Relaxed surfaces of SrPtAs (P213)

Miller indices refer to the conventional cell with roughly a = 6.6 Å. A slab's termination, or an adsorbate's site, needn't be the most stable one. Unless it was free, the lattice is the bulk crystal's, which may come from another functional.

A (201) slab (16 As, 16 Pt and 16 Sr atoms), relaxed in r2SCAN+rVV10:
48
Lattice="6.5638 0 0 0 14.677 0 0 0 26.6348" pbc="T T F"
As 4.098 5.608 8.175
Pt 4.043 0.11 8.53
As 2.098 1.458 8.508
Pt 2.609 3.778 8.575
Sr 4.133 8.664 8.674
Sr 2.273 12.28 8.731
As 5.94 13.409 8.819
Sr 5.659 2.732 8.969
As 0.682 9.449 9.11
Sr 1.057 6.295 9.426
Pt 5.648 11.203 9.769
Pt 0.897 0.107 10.142
Pt 4.397 6.007 10.577
Pt 2.21 9.338 11.032
As 3.825 11.14 11.355
Sr 2.351 3.13 11.462
Sr 4.179 14.322 11.497
As 6.086 4.635 11.63
As 2.859 7.213 12.008
Sr 5.765 8.576 12.087
As 0.497 0.604 12.443
Sr 0.945 12.151 12.443
Pt 5.539 2.487 12.55
Pt 1.088 5.883 12.993
Pt 4.37 11.73 13.642
Pt 2.257 0.448 14.085
As 3.779 2.331 14.192
Sr 4.226 5.462 14.192
Sr 2.483 9.037 14.548
As 6.141 10.4 14.627
As 2.804 12.978 15.005
Sr 0.897 3.29 15.138
Sr 5.633 14.482 15.173
As 0.543 6.473 15.28
Pt 5.492 8.274 15.602
Pt 1.115 11.605 16.058
Pt 4.179 2.829 16.492
Pt 2.366 6.41 16.866
Sr 4.339 11.318 17.209
As 3.964 8.163 17.525
Sr 2.377 0.203 17.665
As 2.658 4.204 17.815
Sr 5.555 5.333 17.904
Sr 0.851 8.949 17.961
As 5.38 1.478 18.127
Pt 0.761 2.825 18.105
Pt 5.891 13.835 18.06
As 0.816 12.004 18.459

A (110) slab (12 As, 12 Pt and 12 Sr atoms), relaxed in r2SCAN+rVV10:
36
Lattice="6.5638 0 0 0 9.2826 0 0 0 28.9407" pbc="T T F"
Sr 1.443 0.321 7.938
As 6.256 7.108 8.505
Sr 2.468 5.61 8.686
As 0.504 3.151 8.786
Pt 4.228 8.217 9.168
Pt 5.668 4.997 9.619
Pt 2.256 2.402 10.332
As 2.612 9.266 10.635
Pt 0.709 7.638 10.721
Sr 5.538 1.326 10.845
As 3.897 4.044 10.989
Sr 4.09 6.999 12.11
Sr 0.888 4.59 12.238
As 0.467 7.614 13.168
Pt 4.247 3.82 13.356
Sr 2.327 1.057 13.453
As 6.002 2.275 13.932
Pt 5.48 9.206 14.168
Pt 2.198 7.039 14.773
As 2.721 4.687 15.008
Sr 5.609 5.905 15.488
Pt 0.965 3.142 15.585
As 3.749 8.631 15.772
Sr 4.17 2.372 16.702
Sr 0.808 9.245 16.831
As 0.615 2.918 17.952
Sr 2.256 5.636 18.095
Pt 3.991 8.607 18.22
As 5.893 6.978 18.306
Pt 5.538 4.56 18.609
Pt 2.386 1.965 19.322
Pt 0.946 8.028 19.773
As 3.786 3.811 20.155
Sr 5.75 1.352 20.254
As 2.974 9.137 20.436
Sr 4.725 6.641 21.002

A (100) slab (8 As, 8 Pt and 8 Sr atoms), relaxed in r2SCAN+rVV10:
24
Lattice="6.5638 0 0 0 6.5638 0 0 0 27.3942" pbc="T T F"
As 2.57 3.111 7.988
Sr 5.874 3.876 7.963
Pt 4.205 1.411 8.372
As 6.185 0.321 9.116
Sr 2.447 5.7 9.688
Pt 1.145 2.154 9.765
Pt 5.568 5.451 11
Sr 4.139 2.409 11.18
As 0.494 3.64 11.553
As 3.828 6.082 12.539
Sr 0.889 0.858 12.981
Pt 2.217 4.36 13.082
Pt 4.347 1.079 14.312
Sr 5.675 4.14 14.414
As 2.736 2.8 14.855
As 6.07 0.359 15.841
Sr 2.425 5.691 16.214
Pt 0.996 2.169 16.394
Pt 5.418 5.436 17.629
Sr 4.116 2.418 17.707
As 0.379 3.603 18.279
Pt 2.359 4.693 19.022
Sr 0.69 0.594 19.431
As 3.994 6.393 19.406
